Relaxed structures from a DFT study of Al in place of Zr paired with a vacancy of O at the 180° domain wall on (100) in polar orthorhombic (Pca21) ZrO2

They can include metastable forms and reference structures, such as a clean host or a free molecule. Learned potentials proposed many of the starting structures, and made any amorphous part.

The defect with the wall at one place (AlO127Zr63, charge +1), relaxed in r2SCAN+rVV10:
191
Lattice="5.0826 5.0604 0 -5.0826 5.0604 0 -0.0706 -0.079 42.0612" pbc="T T T"
Zr 0.025 4.998 0.172
Zr 0.026 10.058 0.172
O -2.86 5.859 0.603
O 2.217 5.861 0.604
O -1.304 3.471 1.256
O -1.305 8.531 1.259
O 1.234 3.655 1.365
O 1.234 8.716 1.364
O -0.523 0.822 1.954
O -0.522 5.881 1.956
Zr -2.484 4.953 2.465
Zr 2.598 4.953 2.465
Zr 0.016 2.609 2.797
Zr 0.016 7.67 2.798
O -3.152 6.699 3.263
O 1.932 6.699 3.263
O -1.227 3.99 3.869
O 3.855 3.99 3.869
O -3.772 3.967 4.014
O 1.311 3.967 4.014
O -0.638 1.612 4.558
O -0.639 6.673 4.558
Zr -2.5 2.596 5.091
Zr 2.582 2.597 5.091
Zr 0.045 4.95 5.425
Zr 0.045 10.01 5.425
O -3.177 5.935 5.933
O 1.905 5.934 5.933
O -1.216 3.565 6.483
O -1.216 8.625 6.483
O 1.325 3.573 6.658
O 1.325 8.633 6.658
O -0.637 0.872 7.197
O -0.637 5.932 7.198
Zr -2.484 4.935 7.727
Zr 2.599 4.935 7.727
Zr 0.059 2.583 8.057
Zr 0.059 7.643 8.057
O -3.171 6.65 8.58
O 1.912 6.65 8.58
O -1.204 3.951 9.118
O 3.879 3.952 9.118
O -3.744 3.952 9.296
O 1.339 3.952 9.296
O -0.619 1.584 9.843
O -0.619 6.645 9.843
Zr -2.474 2.572 10.36
Zr -2.474 7.633 10.36
Zr 0.074 4.929 10.692
Zr 0.074 9.989 10.692
O -3.147 5.909 11.219
O 1.936 5.909 11.219
O -1.189 3.55 11.757
O -1.19 8.611 11.758
O 1.35 3.542 11.922
O 1.35 8.602 11.922
O -0.588 0.838 12.505
O -0.588 5.898 12.505
Zr -2.459 4.912 12.993
Zr 2.623 4.912 12.992
Zr 0.094 2.567 13.323
Zr 0.094 7.628 13.323
O -3.096 6.664 13.832
O 1.986 6.664 13.832
O -1.191 3.909 14.405
O 3.891 3.909 14.406
O -3.733 3.965 14.529
O 1.35 3.965 14.529
O -0.465 1.617 15.196
O -0.465 6.678 15.197
Zr -2.455 2.538 15.614
Zr -2.455 7.599 15.615
Zr 0.117 4.887 15.94
Zr 0.116 9.947 15.94
O -2.79 5.743 16.361
O 2.294 5.742 16.36
O 1.276 3.31 17.098
O -1.265 3.633 17.106
O 1.276 8.371 17.098
O -1.265 8.692 17.108
O 0.273 0.673 17.849
O 0.275 5.734 17.849
Zr -2.657 4.869 18.234
Zr 2.427 4.872 18.235
Zr -0.075 2.528 18.558
Zr -0.073 7.589 18.561
O -2.058 6.651 19.019
O 3.024 6.654 19.016
O -3.879 3.934 19.673
O 1.205 3.931 19.672
O -1.341 3.888 19.805
O 3.743 3.884 19.809
O 0.571 1.572 20.376
O 0.568 6.632 20.375
Zr 2.463 2.522 20.849
Zr 2.462 7.585 20.854
Zr -0.066 4.876 21.179
Zr -0.066 9.941 21.188
O -1.922 5.872 21.729
O 3.145 5.859 21.713
O 1.208 3.501 22.278
O 1.203 8.561 22.275
O -1.334 3.496 22.451
O -1.342 8.564 22.464
O 0.642 0.808 22.988
O 0.638 5.857 22.983
Zr -2.596 4.869 23.493
Zr 2.474 4.864 23.486
Zr -0.027 2.535 23.819
Zr -0.054 7.573 23.811
O 3.235 6.547 24.375
O -1.882 6.552 24.432
O -3.859 3.865 24.892
O 1.234 3.878 24.922
O -1.317 3.896 25.088
O 3.759 3.853 25.125
O 0.676 1.505 25.617
O 0.688 6.562 25.571
Zr -2.554 2.459 26.075
Zr 2.505 2.497 26.165
Zr -0.055 9.921 26.439
Zr -0.019 4.912 26.486
O 3.212 5.788 27.024
O -1.858 5.891 27.154
O 1.25 8.539 27.486
O 1.25 3.547 27.552
O -1.323 3.433 27.655
O -1.207 8.437 27.893
O 0.716 0.862 28.178
O 0.681 5.994 28.196
Zr -2.69 4.715 28.649
Zr 2.491 4.843 28.794
Al 0.186 7.611 28.904
Zr -0.076 2.51 29.071
O 3.252 6.554 29.678
O 1.035 8.9 29.983
O 1.071 3.925 30.161
O -1.487 4.009 30.254
O 3.559 3.774 30.394
O 0.45 6.651 30.634
O 0.783 1.459 30.729
Zr 2.308 7.662 31.343
Zr 2.284 2.695 31.567
Zr 4.847 4.94 31.621
Zr -0.183 5.039 31.66
O -1.971 6.008 32.128
O 3.037 5.964 32.2
O 1.041 8.696 32.669
O 1.037 3.664 32.805
O -1.496 3.609 32.895
O 3.605 3.666 33.014
O 0.536 0.974 33.368
O 0.543 6.05 33.394
Zr -2.746 4.986 33.969
Zr 2.346 5.024 34.059
Zr -0.206 2.636 34.346
Zr -0.198 7.696 34.349
O -2.043 6.695 34.809
O 3.059 6.715 34.852
O -4.007 4.013 35.346
O 1.067 4.014 35.392
O -1.47 4.018 35.548
O 3.611 4 35.594
O 0.501 1.632 36.079
O 0.509 6.694 36.083
Zr -2.728 2.649 36.653
Zr 2.348 2.629 36.652
Zr -0.188 4.986 36.984
Zr 4.89 4.992 36.988
O -2.046 5.97 37.473
O 3.036 5.98 37.478
O 1.082 3.608 38.025
O 1.08 8.677 38.014
O -1.462 3.601 38.173
O 3.618 3.601 38.185
O 0.462 0.889 38.768
O 0.461 5.948 38.766
Zr -2.705 4.974 39.283
Zr 2.377 4.973 39.283
Zr -0.211 2.629 39.614
Zr -0.213 7.688 39.612
O -2.179 6.767 40.078
O 2.906 6.767 40.081
O -3.923 3.921 40.672
O 1.16 3.923 40.677
O -1.383 4.118 40.782
O 3.699 4.117 40.787
O 0.154 1.718 41.434
O 0.148 6.779 41.434
Zr -2.717 2.58 41.908
Zr 2.367 2.581 41.909

The defect with the wall at one place (AlO127Zr63, charge +1), relaxed in r2SCAN+rVV10:
191
Lattice="5.0826 5.0604 0 -5.0826 5.0604 0 -0.0706 -0.079 42.0612" pbc="T T T"
Zr -4.941 4.973 0.185
Zr 0.142 4.973 0.184
O -2.724 5.845 0.657
O 2.36 5.843 0.655
O -1.187 3.451 1.305
O -1.187 8.511 1.307
O 1.355 3.639 1.414
O 1.355 8.699 1.415
O -0.391 0.802 2.01
O -0.391 5.863 2.009
Zr -2.358 4.942 2.482
Zr 2.725 4.943 2.483
Zr 0.136 2.597 2.812
Zr 0.138 7.657 2.816
O -3.032 6.681 3.333
O 2.055 6.687 3.328
O -1.104 3.976 3.915
O 3.98 3.979 3.918
O -3.648 3.965 4.078
O 1.434 3.962 4.072
O -0.521 1.607 4.617
O -0.527 6.663 4.614
Zr -2.373 2.596 5.116
Zr -2.378 7.653 5.111
Zr 0.164 4.943 5.449
Zr -4.914 4.955 5.451
O 2.009 5.949 6.011
O -3.079 5.963 6.034
O -1.092 3.579 6.532
O -1.096 8.644 6.534
O 1.453 3.566 6.73
O 1.455 8.64 6.729
O -0.538 5.963 7.242
O -0.539 0.889 7.262
Zr -2.353 4.947 7.764
Zr 2.713 4.949 7.751
Zr 0.182 2.584 8.111
Zr 0.159 7.673 8.069
O 1.965 6.625 8.693
O -3.09 6.59 8.777
O -1.068 3.962 9.152
O 3.995 3.978 9.179
O -3.61 3.983 9.384
O 1.486 3.952 9.352
O -0.562 6.685 9.841
O -0.513 1.597 9.92
Zr -2.373 2.574 10.389
Zr -2.356 7.675 10.435
Zr -4.92 4.901 10.749
Zr 0.252 5.053 10.685
O 2.077 5.957 11.347
O -1.052 3.636 11.738
O -3.254 6.181 11.766
O -1.084 8.651 11.795
O 1.477 3.686 11.96
O 1.435 8.567 12.003
O -0.565 6.061 12.364
O -0.609 0.865 12.468
Zr 0.245 2.555 13.038
Al 0.169 7.606 13.042
Zr -2.178 4.867 13.076
Zr 2.795 4.993 13.186
O 1.443 6.54 13.95
O -1.013 3.519 14.285
O -0.887 8.506 14.335
O 1.53 3.524 14.542
O -3.496 4.161 14.585
O -1.446 5.948 14.775
O 3.854 6.06 14.858
Zr 2.498 7.548 15.55
Zr 0.036 4.822 15.825
Zr -2.297 7.463 15.803
Zr 0.021 9.883 15.863
O 1.61 5.965 16.507
O -3.57 6.071 16.491
O -1.256 3.569 16.87
O -1.245 8.66 17.021
O 1.27 3.609 17.203
O 1.283 8.591 17.151
O -0.945 6.099 17.372
O -0.879 0.929 17.581
Zr -2.556 4.897 18.191
Zr 2.509 4.944 18.254
Zr 0.01 2.505 18.493
Zr -0.014 7.61 18.575
O -3.277 6.582 19.074
O 1.74 6.593 19.116
O -1.262 3.92 19.505
O 3.818 3.922 19.597
O -3.812 3.919 19.78
O 1.274 3.895 19.821
O -0.757 6.558 20.227
O -0.736 1.538 20.27
Zr -2.531 2.565 20.862
Zr 2.536 2.556 20.871
Zr 0.024 4.913 21.185
Zr 0.006 9.986 21.193
O -3.251 5.918 21.715
O 1.842 5.926 21.714
O -1.242 3.554 22.204
O -1.245 8.599 22.224
O 1.295 3.555 22.44
O 1.298 8.61 22.424
O -0.686 0.864 22.947
O -0.683 5.929 22.933
Zr -2.515 4.918 23.502
Zr 2.566 4.917 23.511
Zr 0.04 2.555 23.84
Zr 0.037 7.619 23.835
O -3.196 6.633 24.347
O 1.885 6.633 24.349
O -1.224 3.934 24.867
O 3.858 3.936 24.876
O -3.767 3.94 25.057
O 1.315 3.937 25.064
O -0.629 1.579 25.623
O -0.631 6.638 25.618
Zr -2.493 2.574 26.145
Zr -2.492 7.633 26.148
Zr -5.019 4.92 26.478
Zr 0.064 4.922 26.478
O -3.129 5.88 26.964
O 1.953 5.882 26.964
O -1.22 3.572 27.53
O -1.219 8.631 27.532
O 1.321 3.521 27.671
O 1.321 8.581 27.669
O -0.496 0.805 28.325
O -0.496 5.867 28.324
Zr -2.483 4.937 28.774
Zr 2.6 4.937 28.775
Zr 0.096 2.59 29.101
Zr 0.096 7.651 29.102
O -2.824 6.791 29.497
O 2.259 6.792 29.497
O -1.291 3.839 30.239
O 3.792 3.839 30.24
O -3.833 4.159 30.244
O 1.25 4.159 30.245
O 0.241 1.732 30.988
O 0.241 6.793 30.988
Zr -2.676 2.594 31.399
Zr 2.407 2.594 31.399
Zr -0.1 4.938 31.727
Zr -0.1 9.998 31.727
O -2.09 5.866 32.154
O 2.993 5.866 32.154
O 1.179 3.524 32.821
O 1.179 8.584 32.821
O -1.364 3.574 32.944
O -1.364 8.635 32.944
O 0.537 0.825 33.523
O 0.537 5.886 33.523
Zr -2.646 4.928 34.02
Zr 2.437 4.928 34.02
Zr -0.095 2.581 34.355
Zr -0.096 7.642 34.355
O -1.972 6.662 34.85
O 3.111 6.661 34.85
O -3.903 3.957 35.433
O 1.18 3.957 35.433
O -1.361 3.956 35.589
O 3.722 3.956 35.59
O 0.585 1.599 36.151
O 0.585 6.659 36.151
Zr -2.628 2.582 36.654
Zr 2.455 2.582 36.654
Zr -0.078 4.93 36.993
Zr -0.078 9.99 36.993
O -1.947 5.917 37.511
O 3.136 5.917 37.511
O 1.198 3.566 38.072
O 1.197 8.627 38.072
O -1.35 3.546 38.212
O -1.35 8.606 38.212
O 0.568 0.837 38.819
O 0.568 5.897 38.819
Zr -2.592 4.934 39.287
Zr 2.49 4.934 39.287
Zr -0.09 2.588 39.623
Zr -0.09 7.649 39.622
O -2.059 6.725 40.127
O 3.022 6.726 40.125
O -3.808 3.896 40.723
O 1.274 3.895 40.723
O -1.269 4.078 40.826
O 3.814 4.077 40.826
O 0.278 1.692 41.483
O 0.28 6.753 41.483
Zr -2.594 2.56 41.917
Zr 2.489 2.562 41.918

The defect with the wall at one place (AlO127Zr63, charge +1), relaxed in r2SCAN+rVV10:
191
Lattice="5.0826 5.0604 0 -5.0826 5.0604 0 -0.0706 -0.079 42.0612" pbc="T T T"
Zr 0.053 4.976 0.173
Zr 0.053 10.037 0.173
O -2.828 5.839 0.616
O 2.255 5.839 0.616
O -1.277 3.447 1.27
O -1.277 8.508 1.27
O 1.262 3.635 1.376
O 1.262 8.695 1.376
O -0.491 0.797 1.97
O -0.491 5.858 1.97
Zr -2.454 4.931 2.466
Zr 2.629 4.931 2.466
Zr 0.045 2.588 2.797
Zr 0.045 7.648 2.797
O -3.122 6.677 3.277
O 1.961 6.677 3.277
O -1.198 3.966 3.88
O 3.884 3.966 3.88
O -3.743 3.946 4.025
O 1.34 3.946 4.025
O -0.609 1.591 4.572
O -0.609 6.651 4.572
Zr -2.471 2.574 5.091
Zr -2.471 7.634 5.091
Zr 0.074 4.927 5.425
Zr 0.074 9.987 5.425
O -3.149 5.914 5.947
O 1.934 5.913 5.947
O -1.188 3.545 6.494
O -1.188 8.605 6.494
O 1.353 3.55 6.668
O 1.353 8.61 6.668
O -0.608 0.85 7.212
O -0.608 5.91 7.212
Zr -2.456 4.915 7.727
Zr 2.627 4.915 7.727
Zr 0.087 2.563 8.056
Zr 0.086 7.623 8.056
O -3.143 6.629 8.594
O 1.94 6.629 8.594
O -1.176 3.929 9.129
O 3.906 3.93 9.129
O -3.716 3.933 9.305
O 1.367 3.933 9.305
O -0.591 1.565 9.857
O -0.591 6.626 9.857
Zr -2.446 2.551 10.359
Zr -2.447 7.612 10.36
Zr 0.101 4.908 10.691
Zr 0.1 9.968 10.691
O -3.12 5.89 11.233
O 1.962 5.889 11.232
O -1.163 3.532 11.768
O -1.163 8.592 11.769
O 1.377 3.519 11.931
O 1.378 8.581 11.93
O -0.561 0.816 12.518
O -0.561 5.878 12.519
Zr -2.433 4.892 12.991
Zr 2.649 4.893 12.993
Zr 0.118 2.548 13.323
Zr 0.121 7.611 13.322
O -3.071 6.643 13.846
O 2.014 6.645 13.842
O -1.168 3.885 14.415
O -1.166 8.951 14.42
O -3.706 3.95 14.54
O 1.372 3.947 14.538
O -0.438 1.593 15.21
O -0.433 6.666 15.204
Zr -2.432 2.514 15.617
Zr -2.426 7.58 15.608
Zr -4.937 4.867 15.945
Zr 0.124 4.867 15.934
O -2.725 5.725 16.377
O 2.307 5.722 16.377
O 1.305 3.289 17.107
O -1.238 3.594 17.115
O 1.301 8.347 17.107
O -1.245 8.678 17.128
O 0.33 0.657 17.856
O 0.278 5.707 17.852
Zr -2.622 4.845 18.243
Zr 2.431 4.834 18.232
Zr -0.033 2.514 18.564
Zr -0.057 7.566 18.557
O 3.083 6.607 19.019
O -2.035 6.615 19.086
O -3.854 3.899 19.675
O 1.231 3.908 19.697
O 3.759 3.841 19.843
O -1.316 3.879 19.808
O 0.619 6.601 20.337
O 0.594 1.543 20.386
Zr 2.512 7.521 20.803
Zr 2.481 2.503 20.893
Zr -0.031 4.904 21.221
Zr -0.066 9.91 21.178
O 3.168 5.768 21.726
O -1.903 5.872 21.846
O 1.244 8.519 22.241
O 1.238 3.533 22.3
O -1.332 3.433 22.383
O -1.218 8.433 22.62
O 0.69 0.844 22.92
O 0.642 5.976 22.942
Zr -2.699 4.712 23.382
Zr 2.478 4.838 23.526
Al 0.18 7.61 23.64
Zr -0.083 2.509 23.803
O 3.235 6.553 24.396
O 1.03 8.903 24.723
O 1.067 3.924 24.898
O -1.491 4.002 24.985
O 3.556 3.769 25.123
O 0.453 6.652 25.373
O 0.779 1.46 25.459
Zr 2.305 7.655 26.076
Zr 2.282 2.69 26.299
Zr 4.851 4.932 26.35
Zr -0.184 5.033 26.391
O -1.971 6.004 26.857
O 3.045 5.961 26.929
O 1.043 8.691 27.404
O 1.038 3.661 27.537
O -1.494 3.607 27.631
O 3.606 3.662 27.747
O 0.545 0.971 28.094
O 0.551 6.047 28.119
Zr -2.745 4.983 28.702
Zr 2.348 5.021 28.79
Zr -0.2 2.63 29.076
Zr -0.192 7.691 29.079
O -2.029 6.684 29.544
O 3.072 6.705 29.586
O -4.003 4.009 30.076
O 1.071 4.009 30.12
O -1.466 4.005 30.291
O 3.615 3.989 30.335
O 0.52 1.621 30.796
O 0.53 6.682 30.801
Zr -2.72 2.641 31.39
Zr 2.354 2.621 31.387
Zr -0.181 4.984 31.712
Zr 4.896 4.99 31.716
O -2.019 5.978 32.21
O 3.063 5.988 32.216
O 1.085 3.602 32.75
O 1.083 8.671 32.739
O -1.453 3.613 32.938
O 3.627 3.614 32.95
O 0.527 0.919 33.457
O 0.524 5.978 33.455
Zr -2.715 4.976 34.024
Zr 2.367 4.975 34.024
Zr -0.175 2.62 34.354
Zr -0.178 7.679 34.351
O -2.018 6.685 34.853
O 3.067 6.686 34.854
O -3.986 3.987 35.388
O 1.097 3.989 35.393
O -1.445 3.99 35.572
O 3.638 3.989 35.577
O 0.521 1.619 36.11
O 0.52 6.68 36.11
Zr -2.706 2.612 36.655
Zr 2.377 2.612 36.657
Zr -0.163 4.966 36.99
Zr 4.919 4.965 36.99
O -2.023 5.947 37.491
O 3.059 5.947 37.491
O 1.108 3.591 38.038
O 1.108 8.651 38.037
O -1.436 3.574 38.187
O -1.436 8.634 38.189
O 0.487 0.863 38.784
O 0.487 5.923 38.785
Zr -2.679 4.949 39.285
Zr 2.404 4.949 39.285
Zr -0.183 2.606 39.615
Zr -0.183 7.666 39.615
O -2.148 6.742 40.093
O 2.934 6.743 40.093
O -3.896 3.9 40.689
O 1.187 3.901 40.689
O -1.356 4.093 40.795
O 3.726 4.092 40.796
O 0.184 1.697 41.448
O 0.184 6.757 41.448
Zr -2.688 2.559 41.909
Zr 2.395 2.559 41.909

The defect with the wall at one place (AlO127Zr63, charge +1), relaxed in r2SCAN+rVV10:
191
Lattice="5.0826 5.0604 0 -5.0826 5.0604 0 -0.0706 -0.079 42.0612" pbc="T T T"
Zr 0.066 4.978 0.171
Zr 0.066 10.038 0.171
O -2.816 5.841 0.612
O 2.267 5.841 0.612
O -1.267 3.454 1.267
O -1.267 8.514 1.267
O 1.273 3.639 1.374
O 1.273 8.699 1.374
O -0.481 0.804 1.966
O -0.481 5.864 1.966
Zr -2.447 4.941 2.464
Zr 2.635 4.941 2.464
Zr 0.051 2.596 2.795
Zr 0.051 7.656 2.795
O -3.116 6.687 3.273
O 1.967 6.687 3.273
O -1.194 3.978 3.876
O 3.889 3.978 3.876
O -3.74 3.958 4.023
O 1.343 3.958 4.023
O -0.609 1.604 4.567
O -0.609 6.664 4.567
Zr -2.47 2.589 5.088
Zr -2.47 7.65 5.088
Zr 0.073 4.941 5.422
Zr 0.073 10.001 5.422
O -3.154 5.932 5.944
O 1.929 5.932 5.943
O -1.192 3.564 6.49
O -1.192 8.624 6.49
O 1.35 3.569 6.668
O 1.35 8.63 6.668
O -0.616 0.871 7.204
O -0.616 5.931 7.204
Zr -2.463 4.939 7.725
Zr 2.62 4.939 7.725
Zr 0.077 2.584 8.053
Zr 0.077 7.644 8.053
O -3.159 6.648 8.594
O 1.924 6.648 8.594
O -1.187 3.954 9.123
O 3.896 3.954 9.123
O -3.727 3.955 9.31
O 1.356 3.955 9.31
O -0.616 1.587 9.843
O -0.615 6.648 9.843
Zr -2.46 2.578 10.359
Zr -2.46 7.639 10.36
Zr 0.082 4.937 10.687
Zr 0.081 9.997 10.687
O -3.156 5.931 11.239
O 1.927 5.931 11.238
O -1.182 3.565 11.761
O -1.181 8.626 11.761
O 1.36 3.559 11.948
O 1.36 8.62 11.947
O -0.611 0.868 12.486
O -0.612 5.929 12.486
Zr -2.456 4.932 12.993
Zr 2.627 4.934 12.995
Zr 0.087 2.579 13.321
Zr 0.089 7.639 13.323
O -3.153 6.638 13.882
O 1.934 6.644 13.878
O -1.179 3.943 14.403
O 3.905 3.944 14.402
O -3.716 3.956 14.585
O 1.363 3.953 14.581
O -0.601 1.584 15.133
O -0.603 6.64 15.131
Zr -2.45 2.573 15.627
Zr -2.451 7.631 15.62
Zr -4.991 4.934 15.963
Zr 0.084 4.924 15.958
O -3.14 5.928 16.537
O 1.939 5.913 16.512
O -1.173 8.62 17.044
O -1.173 3.557 17.053
O 1.377 3.526 17.198
O 1.377 8.599 17.197
O -0.562 0.833 17.799
O -0.571 5.894 17.791
Zr 2.615 4.905 18.243
Zr -2.467 4.916 18.269
Zr 0.121 2.586 18.597
Zr 0.115 7.632 18.57
O 2.062 6.684 19.103
O -3.02 6.67 19.209
O -1.239 3.887 19.699
O 3.839 3.867 19.686
O -3.77 4.045 19.827
O 1.307 4.054 19.822
O -0.347 1.646 20.418
O -0.293 6.734 20.411
Zr -2.384 2.464 20.831
Zr -2.393 7.62 20.913
Zr -0.075 9.91 21.203
Zr -0.013 4.927 21.253
O 2.9 5.629 21.698
O -2.108 5.852 21.906
O 1.375 8.355 22.317
O 1.344 3.365 22.371
O -1.214 3.514 22.384
O -1.103 8.485 22.585
O 0.564 0.741 22.913
O 0.54 5.902 22.976
Zr -2.7 4.673 23.415
Zr 2.484 4.791 23.547
Al 0.231 7.578 23.656
Zr -0.037 2.486 23.806
O 3.243 6.54 24.357
O 1.036 8.886 24.768
O 1.093 3.901 24.934
O -1.458 3.951 25.001
O 3.594 3.683 25.097
O 0.859 1.404 25.419
O 0.531 6.614 25.388
Zr 2.35 7.609 26.081
Zr 2.32 2.644 26.303
Zr -0.175 9.938 26.345
Zr -0.139 4.995 26.399
O 3.107 5.916 26.91
O -1.919 5.968 26.863
O 1.093 8.655 27.418
O 1.086 3.628 27.546
O -1.446 3.575 27.641
O -1.425 8.686 27.738
O 0.599 0.947 28.071
O 0.607 6.017 28.121
Zr -2.697 4.951 28.704
Zr 2.398 4.987 28.786
Zr -0.153 2.599 29.076
Zr -0.144 7.659 29.079
O -1.984 6.656 29.544
O 3.116 6.673 29.582
O -3.961 3.984 30.078
O 1.116 3.984 30.121
O -1.422 3.975 30.293
O 3.66 3.961 30.331
O 0.565 1.591 30.792
O 0.572 6.658 30.803
Zr -2.68 2.617 31.389
Zr 2.396 2.599 31.386
Zr -0.142 4.959 31.712
Zr 4.936 4.965 31.716
O -1.981 5.955 32.21
O 3.103 5.965 32.215
O 1.123 3.579 32.748
O 1.121 8.648 32.739
O -1.417 3.592 32.937
O -1.419 8.654 32.947
O 0.561 0.9 33.455
O 0.559 5.957 33.456
Zr -2.68 4.959 34.023
Zr 2.402 4.957 34.023
Zr -0.142 2.601 34.353
Zr -0.144 7.66 34.35
O -1.987 6.67 34.852
O 3.097 6.67 34.853
O -3.957 3.974 35.386
O 1.126 3.975 35.391
O -1.414 3.976 35.57
O 3.668 3.974 35.574
O 0.55 1.606 36.109
O 0.549 6.668 36.11
Zr -2.68 2.602 36.654
Zr 2.404 2.603 36.656
Zr -0.138 4.955 36.989
Zr 4.944 4.954 36.988
O -1.999 5.937 37.489
O 3.083 5.938 37.489
O 1.131 3.582 38.036
O 1.131 8.643 38.035
O -1.414 3.566 38.184
O -1.414 8.627 38.186
O 0.506 0.856 38.783
O 0.507 5.916 38.783
Zr -2.659 4.945 39.283
Zr 2.424 4.945 39.283
Zr -0.164 2.6 39.613
Zr -0.164 7.661 39.613
O -2.133 6.74 40.091
O 2.95 6.741 40.091
O -3.881 3.9 40.686
O 1.202 3.9 40.687
O -1.34 4.09 40.792
O 3.743 4.09 40.793
O 0.197 1.698 41.447
O 0.197 6.759 41.447
Zr -2.674 2.562 41.907
Zr 2.409 2.562 41.907

The defect with the wall at one place (AlO127Zr63, charge +1), relaxed in r2SCAN+rVV10:
191
Lattice="5.0826 5.0604 0 -5.0826 5.0604 0 -0.0706 -0.079 42.0612" pbc="T T T"
Zr -4.983 4.964 0.162
Zr 0.1 4.963 0.162
O -2.792 5.821 0.606
O 2.291 5.82 0.606
O -1.244 3.431 1.26
O -1.244 8.491 1.26
O 1.295 3.617 1.369
O 1.295 8.678 1.369
O -0.462 0.78 1.958
O -0.462 5.84 1.958
Zr -2.429 4.915 2.456
Zr 2.654 4.915 2.456
Zr 0.064 2.572 2.788
Zr 0.064 7.633 2.788
O -3.107 6.658 3.267
O 1.976 6.658 3.267
O -1.187 3.946 3.872
O 3.895 3.946 3.872
O -3.733 3.928 4.022
O 1.35 3.928 4.022
O -0.606 1.572 4.561
O -0.606 6.632 4.561
Zr -2.47 2.552 5.083
Zr -2.47 7.613 5.083
Zr 0.069 4.907 5.418
Zr 0.069 9.967 5.418
O -3.161 5.899 5.941
O 1.921 5.899 5.941
O -1.201 3.528 6.488
O -1.201 8.588 6.487
O 1.338 3.532 6.671
O 1.338 8.592 6.671
O -0.633 0.833 7.201
O -0.633 5.893 7.201
Zr -2.479 4.9 7.722
Zr 2.604 4.899 7.722
Zr 0.055 2.545 8.051
Zr 0.055 7.606 8.051
O -3.187 6.602 8.594
O 1.896 6.601 8.594
O -1.216 3.906 9.123
O 3.867 3.906 9.123
O -3.756 3.909 9.317
O 1.326 3.909 9.317
O -0.651 1.539 9.842
O -0.651 6.599 9.842
Zr -2.496 2.527 10.361
Zr -2.496 7.587 10.361
Zr 0.04 4.887 10.688
Zr 0.041 9.948 10.688
O -3.202 5.883 11.243
O 1.879 5.885 11.244
O -1.228 3.516 11.763
O -1.228 8.576 11.76
O 1.311 3.509 11.96
O 1.312 8.569 11.961
O -0.669 0.818 12.488
O -0.67 5.876 12.487
Zr -2.509 4.881 12.999
Zr 2.574 4.88 12.999
Zr 0.028 2.525 13.326
Zr 0.029 7.582 13.326
O -3.223 6.579 13.887
O 1.864 6.577 13.892
O -1.244 3.879 14.405
O 3.84 3.878 14.397
O -3.785 3.89 14.603
O 1.298 3.895 14.606
O -0.683 1.514 15.14
O -0.679 6.573 15.138
Zr -2.525 2.507 15.639
Zr -2.524 7.567 15.637
Zr 0.012 4.861 15.971
Zr 0.018 9.924 15.961
O -3.224 5.86 16.532
O 1.844 5.876 16.557
O -1.257 3.498 17.046
O -1.253 8.565 17.023
O 1.277 3.478 17.238
O 1.289 8.544 17.242
O -0.682 0.791 17.811
O -0.696 5.846 17.811
Zr -2.542 4.869 18.281
Zr 2.557 4.851 18.278
Zr 0.001 2.502 18.608
Zr 0.027 7.559 18.599
O -3.276 6.568 19.178
O 1.849 6.53 19.251
O 3.83 3.82 19.634
O -1.27 3.842 19.684
O -3.792 3.852 19.844
O 1.294 3.883 19.838
O -0.6 6.611 20.517
O -0.767 1.537 20.585
Zr -2.465 7.561 20.945
Zr 2.449 7.574 20.996
Zr 0.028 4.796 21.128
Zr -4.965 4.897 21.21
O -2.952 5.679 21.567
O 1.684 5.856 21.948
O 3.726 3.85 22.239
O 1.225 3.328 22.38
O -1.32 3.756 22.387
O 1.121 8.342 22.539
O 0.275 0.716 23.128
Zr 2.556 4.879 23.533
Zr -2.712 5.009 23.517
O -1.456 6.574 23.748
Zr -0.082 2.575 23.821
Al -0.028 7.802 23.996
O 3.146 6.676 24.242
O 1.251 4.03 24.868
O -1.309 3.922 25.046
O -3.87 4.021 24.959
O -1.244 8.86 24.986
O 0.674 6.668 25.306
O 0.828 1.597 25.483
Zr -2.618 2.617 26.064
Zr 2.494 2.672 26.165
Zr -5.086 4.973 26.43
Zr -0.035 5.026 26.361
O -1.856 5.995 26.832
O 3.217 5.948 26.862
O 1.232 3.623 27.459
O 1.225 8.649 27.493
O -1.304 3.641 27.652
O -1.304 8.695 27.668
O 0.699 0.945 28.127
O 0.688 6.02 28.087
Zr -2.568 4.966 28.726
Zr 2.504 4.999 28.725
Zr -0.041 2.636 29.049
Zr -0.027 7.688 29.067
O -1.87 6.682 29.536
O 3.207 6.697 29.542
O -3.849 4.013 30.099
O 1.224 4.009 30.079
O -1.313 3.987 30.29
O 3.767 3.988 30.288
O 0.656 1.626 30.791
O 0.672 6.674 30.784
Zr -2.579 2.625 31.373
Zr 2.497 2.619 31.36
Zr -0.045 4.98 31.697
Zr -0.046 10.043 31.696
O -1.89 5.971 32.194
O 3.192 5.971 32.197
O 1.215 3.595 32.725
O 1.214 8.654 32.73
O -1.325 3.606 32.924
O -1.326 8.664 32.922
O 0.647 0.907 33.445
O 0.646 5.968 33.443
Zr -2.598 4.962 34.006
Zr 2.485 4.96 34.004
Zr -0.064 2.606 34.336
Zr -0.065 7.668 34.334
O -1.91 6.675 34.84
O 3.173 6.675 34.839
O -3.882 3.978 35.374
O 1.201 3.977 35.372
O -1.342 3.977 35.558
O 3.74 3.977 35.558
O 0.618 1.608 36.1
O 0.617 6.668 36.099
Zr -2.613 2.602 36.639
Zr 2.47 2.602 36.639
Zr -0.075 4.957 36.975
Zr -0.075 10.016 36.975
O -1.94 5.935 37.48
O 3.142 5.935 37.48
O 1.188 3.578 38.022
O 1.188 8.638 38.022
O -1.358 3.563 38.174
O -1.358 8.623 38.174
O 0.56 0.85 38.776
O 0.56 5.911 38.775
Zr -2.61 4.934 39.27
Zr 2.473 4.934 39.27
Zr -0.118 2.592 39.602
Zr -0.118 7.652 39.602
O -2.087 6.729 40.085
O 2.995 6.729 40.085
O -3.84 3.889 40.676
O 1.242 3.889 40.676
O -1.3 4.078 40.785
O 3.782 4.078 40.785
O 0.239 1.685 41.438
O 0.24 6.746 41.438
Zr -2.645 2.542 41.896
Zr 2.437 2.542 41.896
